Relaxed structures from a DFT study of Ga on P's site at the perfect screw dislocation in InP (F-43m)

They can include metastable forms and reference structures, such as a clean host or a free molecule. Learned potentials proposed many of the starting structures, and made any amorphous part.

The defect in the dipole's cell (GaIn288P287), relaxed in r2SCAN:
576
Lattice="22.1075 -20.4519 2.0873 21.4886 20.4519 -2.0897 0 0 16.707" pbc="T T T"
In 31.321 10.634 -1.018
P 14.388 9.751 -0.827
P 28.903 9.816 -0.8
In 14.39 7.19 -0.72
P 26.503 6.413 -0.603
P 21.649 9.805 -0.568
In 16.799 10.605 -0.645
In 24.06 10.673 -0.61
P 16.795 13.163 -0.618
In 26.462 14.101 -0.634
P 19.252 6.381 -0.545
In 21.661 7.249 -0.521
P 24.05 13.231 -0.536
In 19.204 14.027 -0.511
In 19.283 3.828 -0.386
P 19.187 16.58 -0.343
In 21.587 17.461 -0.319
In 42.395 0.423 0.033
P 21.511 20.007 -0.016
In 6.029 0.496 0.109
In 31.233 0.571 0.339
P 26.742 -3.803 0.402
In 14.691 -3.073 0.41
P 5.924 3.035 0.417
In 29.155 -2.926 0.493
In 37.428 3.759 0.467
P 12.342 -4.049 0.738
P 35.031 2.84 0.67
In 8.332 3.848 0.678
P 31.628 -7.215 0.848
In 12.28 -6.568 0.821
P 8.333 6.415 0.781
In 32.558 7.235 0.934
P 10.75 9.777 1.01
P 32.552 9.796 1.039
In 10.749 7.213 1.126
P 9.835 -7.258 1.187
In 34.033 -6.389 1.233
In 13.176 10.579 1.243
P 34.011 -3.814 1.349
In 30.135 3.972 1.347
P 30.119 6.502 1.264
In 27.699 10.686 1.32
P 13.234 2.895 1.375
P 15.614 6.352 1.408
P 27.698 13.251 1.415
P 11.153 -0.614 1.52
In 18.026 7.211 1.526
In 25.29 7.274 1.488
P 18.015 9.769 1.46
P 25.283 9.832 1.465
In 20.427 10.634 1.521
In 15.584 13.998 1.469
P 4.944 -3.791 1.648
In 36.441 -3.035 1.647
In 7.34 -2.881 1.567
P 27.752 3.014 1.642
In 15.629 3.791 1.577
P 22.88 6.405 1.572
P 20.413 13.19 1.577
In 22.822 14.059 1.572
P 20.497 2.971 1.733
In 22.899 3.849 1.725
P 22.79 16.612 1.753
P 36.305 -0.491 2.014
In 13.46 0.386 2
In 20.586 0.426 2.049
In 27.696 0.45 1.983
P 18.195 -0.461 2.106
P 25.324 -0.419 2.062
In 38.728 0.389 2.107
In 2.397 0.454 2.088
P 7.243 -0.359 2.174
P 20.826 -17.481 2.414
In 23.224 -16.596 2.418
P 23.089 -3.837 2.383
In 18.27 -3.01 2.38
In 25.491 -2.954 2.435
P 15.874 -3.89 2.525
P 38.669 2.928 2.517
In 4.727 3.876 2.524
P 23.191 -14.042 2.568
In 18.338 -13.256 2.612
In 25.597 -13.174 2.645
In 20.736 -9.823 2.614
P 20.72 -7.265 2.557
In 23.126 -6.39 2.562
P 15.928 -14.129 2.723
P 18.328 -10.696 2.672
P 25.591 -10.613 2.669
P 28 -7.178 2.713
In 15.887 -6.445 2.667
P 30.455 -3.751 2.69
In 11.035 -3.021 2.698
In 27.998 -9.737 2.809
P 9.558 3.123 2.837
In 13.485 -9.853 2.893
P 13.485 -7.299 2.926
In 30.421 -6.325 2.892
In 33.796 3.784 2.851
P 33.789 6.351 2.967
In 9.489 0.587 3.089
In 31.25 0.628 3.21
In 31.331 10.671 3.165
P 35.291 -7.321 3.293
In 8.626 -6.337 3.32
P 11.988 6.347 3.265
P 31.357 3.16 3.427
In 11.992 3.776 3.39
In 28.903 7.301 3.393
P 14.384 9.761 3.381
P 28.908 9.856 3.399
P 8.663 -3.762 3.518
In 32.834 -3.022 3.504
In 14.397 7.199 3.473
In 16.799 10.608 3.539
In 26.463 14.085 3.537
P 19.245 6.363 3.632
P 26.498 6.438 3.578
P 21.648 9.793 3.607
In 24.06 10.661 3.568
P 16.788 13.166 3.576
P 24.051 13.218 3.638
P 37.687 -3.9 3.708
P 16.854 2.929 3.716
In 26.518 3.883 3.705
In 21.655 7.236 3.654
In 19.198 14.032 3.674
In 3.704 -2.958 3.785
In 40.085 -3.019 3.847
P 24.116 3.007 3.83
In 19.265 3.805 3.796
P 19.164 16.587 3.849
In 21.568 17.467 3.868
P 40.02 -0.471 4.129
P 29.01 -0.351 4.076
In 16.894 0.391 4.133
In 24.159 0.462 4.129
P 14.456 -0.482 4.248
P 3.544 -0.422 4.168
P 21.788 -0.442 4.152
In 35.279 0.387 4.226
In 42.408 0.419 4.173
In 5.914 0.452 4.25
P 21.477 20.014 4.172
In 21.875 -2.989 4.446
P 24.437 -17.452 4.487
In 19.587 -16.647 4.524
P 19.48 -3.873 4.476
In 19.51 -6.426 4.641
P 26.729 -3.785 4.569
In 14.628 -3.028 4.587
In 29.127 -2.876 4.641
P 5.95 3.015 4.597
P 19.56 -14.089 4.684
P 26.807 -14.021 4.739
In 21.966 -13.211 4.662
P 21.955 -10.652 4.705
In 24.364 -9.78 4.743
P 17.109 -7.301 4.739
P 24.352 -7.22 4.669
P 32.965 -0.615 4.675
In 37.445 3.78 4.656
In 14.718 -13.278 4.846
In 17.118 -9.856 4.774
In 26.76 -6.344 4.765
In 29.214 -13.17 4.923
P 14.714 -10.724 4.935
P 29.208 -10.615 4.913
P 12.19 -3.775 4.889
P 35.046 2.891 4.854
In 8.332 3.962 4.899
P 31.631 -7.25 5.022
In 12.227 -6.368 4.993
P 8.32 6.495 4.97
In 31.629 -9.809 5.143
In 32.548 7.216 5.101
P 10.753 9.789 5.186
P 32.547 9.78 5.208
In 10.758 7.227 5.3
P 9.831 -7.214 5.372
In 34.079 -6.567 5.384
P 34.143 -4.05 5.461
P 30.124 6.441 5.455
In 13.17 10.601 5.46
In 27.685 10.689 5.515
P 13.217 2.832 5.589
In 30.112 3.885 5.558
P 15.61 6.323 5.591
P 18.018 9.759 5.637
P 25.276 9.826 5.649
P 27.678 13.246 5.604
In 7.365 -2.927 5.718
In 18.021 7.198 5.703
In 25.283 7.268 5.677
In 20.43 10.63 5.696
P 20.424 13.189 5.75
In 15.574 13.999 5.667
In 22.833 14.064 5.745
P 4.955 -3.811 5.818
In 36.494 -3.079 5.818
P 27.711 3.044 5.816
In 15.616 3.757 5.769
P 22.874 6.405 5.753
P 20.501 2.969 5.91
In 22.904 3.851 5.907
P 22.808 16.62 5.918
In 9.464 0.551 6.041
In 27.756 0.503 6.105
P 18.191 -0.475 6.206
P 36.576 -0.538 6.184
P 25.373 -0.402 6.231
In 20.574 0.421 6.199
P 7.127 -0.419 6.302
In 38.91 0.397 6.28
In 2.381 0.451 6.301
In 13.355 0.348 6.435
In 18.258 -3.02 6.54
P 20.815 -17.489 6.584
In 23.214 -16.608 6.588
P 23.083 -3.834 6.563
In 25.476 -2.942 6.603
P 23.187 -14.052 6.742
P 20.72 -7.262 6.74
In 23.126 -6.389 6.74
P 15.864 -3.907 6.657
P 38.695 2.924 6.689
In 4.721 3.872 6.674
In 18.34 -13.248 6.792
In 25.593 -13.179 6.822
P 25.58 -10.623 6.844
In 20.736 -9.82 6.795
In 15.884 -6.462 6.825
P 30.393 -3.803 6.817
P 15.932 -14.115 6.912
P 18.328 -10.69 6.856
P 27.977 -7.211 6.88
P 32.991 -0.644 6.922
In 13.479 -9.864 7.028
In 27.992 -9.769 6.979
P 13.472 -7.306 7.021
In 30.391 -6.363 7.05
P 9.548 2.988 6.968
In 33.762 3.772 7.032
In 11.039 -3.128 7.132
P 33.769 6.339 7.143
In 31.32 10.638 7.341
In 32.825 -3.157 7.419
P 11.973 6.347 7.439
P 35.268 -7.295 7.545
In 8.604 -6.355 7.515
In 11.944 3.78 7.543
P 11.152 -0.613 7.613
P 31.349 3.002 7.599
In 14.393 7.181 7.649
In 28.905 7.273 7.568
P 14.394 9.74 7.559
P 28.901 9.829 7.578
P 8.612 -3.797 7.734
In 16.805 10.599 7.717
In 24.062 10.673 7.749
In 26.463 14.102 7.724
P 19.254 6.379 7.812
P 26.496 6.424 7.765
In 21.663 7.248 7.836
P 21.651 9.804 7.788
P 16.803 13.156 7.751
P 24.052 13.231 7.82
In 19.209 14.026 7.847
P 37.649 -3.901 7.941
P 16.888 2.939 7.901
In 26.521 3.87 7.924
In 40.054 -3.024 8.046
In 3.723 -2.943 7.951
P 24.116 3.001 8.017
In 19.285 3.826 7.973
P 19.186 16.579 8.015
In 21.585 17.461 8.035
P 28.86 -0.436 8.249
In 35.184 0.345 8.158
P 3.631 -0.403 8.344
P 21.766 -0.435 8.329
In 17.099 0.41 8.308
In 24.161 0.453 8.295
In 31.198 0.526 8.287
P 21.506 20.007 8.337
P 14.769 -0.531 8.4
P 40.007 -0.481 8.379
In 42.387 0.415 8.384
In 6.03 0.497 8.463
In 21.864 -2.982 8.625
P 24.426 -17.452 8.664
In 19.601 -16.636 8.703
P 19.464 -3.865 8.651
P 26.684 -3.82 8.731
In 21.969 -13.214 8.837
P 24.339 -7.236 8.846
In 19.498 -6.422 8.819
In 14.693 -3.073 8.766
In 29.083 -2.957 8.796
P 5.926 3.036 8.771
In 37.421 3.746 8.816
P 19.564 -14.085 8.861
P 26.809 -14.022 8.915
P 21.952 -10.659 8.882
In 24.359 -9.792 8.921
P 17.091 -7.292 8.919
In 26.745 -6.373 8.936
In 14.697 -13.264 9.025
In 17.101 -9.853 8.953
P 35.019 2.824 8.994
In 8.333 3.853 9.032
In 29.21 -13.15 9.131
P 14.685 -10.699 9.111
P 29.211 -10.597 9.101
P 12.344 -4.048 9.093
P 8.335 6.421 9.134
P 31.621 -7.228 9.19
In 12.281 -6.567 9.177
In 31.639 -9.793 9.32
In 32.557 7.216 9.286
P 10.75 9.79 9.364
P 32.549 9.779 9.391
P 9.835 -7.255 9.544
In 10.751 7.223 9.48
In 34.011 -6.36 9.567
P 30.137 6.427 9.632
In 13.165 10.624 9.601
P 33.951 -3.766 9.668
P 13.234 2.895 9.731
In 30.175 3.879 9.741
In 27.697 10.69 9.692
P 15.617 6.348 9.771
P 18.02 9.767 9.82
P 25.281 9.835 9.826
P 27.697 13.255 9.777
In 15.581 14.025 9.819
In 7.342 -2.879 9.922
P 11.152 -0.613 9.875
In 15.63 3.788 9.935
P 22.878 6.404 9.932
In 18.028 7.209 9.882
In 25.286 7.277 9.856
In 20.429 10.635 9.877
P 20.418 13.191 9.934
In 22.825 14.062 9.927
P 4.946 -3.79 10.004
In 36.399 -3.007 10.009
P 27.761 3.004 10.001
P 20.499 2.968 10.092
In 22.9 3.849 10.09
P 22.793 16.615 10.105
P 36.272 -0.464 10.35
P 25.347 -0.424 10.421
In 13.459 0.386 10.356
In 20.589 0.423 10.417
In 27.724 0.447 10.354
In 38.706 0.387 10.449
In 2.394 0.454 10.441
P 18.198 -0.464 10.465
P 7.244 -0.357 10.529
P 23.082 -3.841 10.738
In 18.273 -3.014 10.737
P 20.816 -17.49 10.766
In 23.215 -16.605 10.77
In 25.483 -2.962 10.792
P 23.182 -14.051 10.921
P 20.715 -7.269 10.911
In 23.12 -6.395 10.917
P 15.876 -3.894 10.879
P 38.661 2.929 10.87
In 4.728 3.879 10.877
In 18.329 -13.263 10.966
In 25.588 -13.188 10.998
P 18.321 -10.703 11.025
P 25.575 -10.63 11.022
In 20.729 -9.828 10.969
In 15.886 -6.45 11.02
P 30.287 -3.841 10.977
P 15.919 -14.141 11.073
P 27.959 -7.214 11.062
In 11.035 -3.021 11.053
In 13.482 -9.864 11.245
In 27.98 -9.765 11.161
In 30.378 -6.391 11.231
In 31.333 0.307 11.182
P 9.559 3.128 11.191
In 33.791 3.747 11.201
P 13.483 -7.308 11.279
P 33.78 6.32 11.315
In 9.49 0.592 11.443
In 31.331 10.658 11.518
P 35.275 -7.263 11.642
P 11.987 6.356 11.619
In 8.626 -6.337 11.677
In 32.571 -2.903 11.678
In 11.993 3.783 11.744
P 14.381 9.783 11.727
P 31.421 2.877 11.757
In 14.393 7.216 11.824
In 28.922 7.261 11.75
P 28.914 9.825 11.753
P 8.663 -3.762 11.873
P 26.505 6.426 11.935
In 16.799 10.62 11.889
In 24.057 10.664 11.925
P 16.786 13.179 11.922
In 26.46 14.092 11.893
P 19.245 6.361 11.988
In 21.652 7.237 12.01
P 21.647 9.795 11.963
P 24.051 13.222 11.994
In 19.197 14.04 12.024
P 37.669 -3.874 12.06
In 3.705 -2.953 12.137
P 16.855 2.925 12.071
In 26.531 3.87 12.071
In 40.075 -3.008 12.196
P 24.127 2.999 12.188
In 19.264 3.804 12.152
P 19.166 16.595 12.193
In 21.57 17.473 12.217
P 29.102 -0.389 12.41
P 40.005 -0.46 12.479
P 3.544 -0.418 12.521
P 21.812 -0.442 12.512
In 16.892 0.387 12.489
In 42.397 0.422 12.524
In 24.192 0.453 12.498
P 21.474 20.02 12.523
P 14.454 -0.486 12.602
In 5.914 0.456 12.604
In 35.242 0.489 12.581
P 24.437 -17.451 12.839
P 19.487 -3.873 12.833
In 21.884 -2.989 12.81
In 19.58 -16.649 12.875
P 26.705 -3.803 12.932
In 14.628 -3.032 12.941
P 19.557 -14.09 13.038
In 21.964 -13.214 13.015
P 24.343 -7.227 13.025
In 19.51 -6.428 12.997
In 29.101 -2.91 12.997
P 5.953 3.02 12.95
In 37.476 3.82 13.019
P 26.812 -14.017 13.092
P 21.95 -10.655 13.059
In 17.113 -9.861 13.128
In 24.359 -9.785 13.098
P 17.108 -7.304 13.093
In 26.752 -6.359 13.124
In 14.709 -13.294 13.201
P 12.189 -3.781 13.243
P 35.08 2.981 13.23
In 29.22 -13.16 13.276
P 14.709 -10.737 13.287
P 29.218 -10.602 13.266
In 12.227 -6.375 13.346
Ga 33.041 -0.67 13.285
In 8.333 3.97 13.253
P 8.323 6.504 13.325
P 31.635 -7.212 13.369
In 31.639 -9.777 13.496
In 32.549 7.194 13.453
P 10.753 9.811 13.541
P 32.546 9.762 13.56
P 9.831 -7.225 13.725
In 34.059 -6.393 13.689
P 34.082 -3.818 13.737
In 10.76 7.245 13.653
P 30.149 6.34 13.784
In 13.161 10.658 13.784
P 13.216 2.832 13.94
In 30.179 3.752 13.886
P 15.609 6.326 13.936
In 27.686 10.687 13.856
In 25.283 7.264 14.027
P 18.016 9.764 13.985
P 25.276 9.823 14
In 20.427 10.634 14.049
P 27.678 13.243 13.953
In 15.569 14.025 14.005
In 7.365 -2.925 14.072
In 15.614 3.759 14.119
P 22.874 6.403 14.104
In 18.019 7.203 14.054
P 20.421 13.193 14.101
In 22.83 14.067 14.098
P 4.954 -3.805 14.172
In 36.491 -2.998 14.161
P 27.742 3.016 14.164
P 20.501 2.968 14.262
In 22.904 3.849 14.256
P 22.807 16.623 14.27
In 9.464 0.554 14.394
P 36.569 -0.466 14.547
In 20.577 0.42 14.548
In 27.856 0.482 14.472
P 18.193 -0.476 14.558
P 25.442 -0.402 14.587
In 38.911 0.416 14.641
P 7.127 -0.417 14.655
In 2.379 0.455 14.653
In 13.352 0.348 14.787
P 20.814 -17.485 14.935
In 23.214 -16.605 14.939
P 23.101 -3.826 14.928
In 18.259 -3.021 14.894
P 15.864 -3.91 15.01
In 25.501 -2.94 14.985
In 4.722 3.876 15.027
P 23.189 -14.049 15.094
In 18.355 -13.228 15.146
P 20.727 -7.253 15.096
In 23.134 -6.382 15.1
P 38.711 2.944 15.051
In 25.595 -13.177 15.174
P 18.336 -10.673 15.211
P 25.583 -10.62 15.197
In 20.743 -9.809 15.15
P 27.981 -7.208 15.238
In 15.882 -6.465 15.179
P 30.401 -3.799 15.185
P 15.949 -14.081 15.27
In 27.996 -9.766 15.333
P 9.548 2.99 15.32
In 13.476 -9.872 15.381
P 13.471 -7.313 15.374
In 30.393 -6.353 15.411
In 33.76 3.785 15.423
In 11.037 -3.13 15.484
P 33.775 6.353 15.508
P 32.958 -0.619 15.64
P 35.248 -7.221 15.848
P 11.972 6.35 15.788
In 8.604 -6.358 15.866
In 32.822 -3.138 15.851
In 11.945 3.783 15.893
In 28.914 7.257 15.871
P 11.15 -0.614 15.965
P 31.362 2.973 16.004
P 8.611 -3.799 16.086
P 16.886 2.94 16.25
P 37.662 -3.875 16.262
In 3.721 -2.94 16.304
In 26.529 3.856 16.262
In 40.067 -3.01 16.391
P 24.118 2.999 16.36
P 28.922 -0.418 16.648
In 35.181 0.346 16.573
In 24.175 0.451 16.628
P 14.768 -0.532 16.75
P 40.016 -0.469 16.737
P 3.63 -0.401 16.696
P 21.775 -0.432 16.673
In 17.096 0.411 16.656
P 24.427 -17.447 17.016
P 19.466 -3.861 17.006
In 21.866 -2.979 16.98
In 19.613 -16.623 17.06
P 19.575 -14.072 17.214
In 21.98 -13.204 17.19
P 21.963 -10.648 17.235
P 24.356 -7.224 17.203
In 19.5 -6.417 17.174
P 26.811 -14.018 17.269
In 17.105 -9.846 17.309
In 24.371 -9.78 17.276
P 17.093 -7.286 17.273
In 26.765 -6.356 17.299
In 14.703 -13.253 17.384
In 29.212 -13.145 17.487
P 14.689 -10.689 17.468
P 29.213 -10.591 17.457
In 31.638 -9.782 17.681
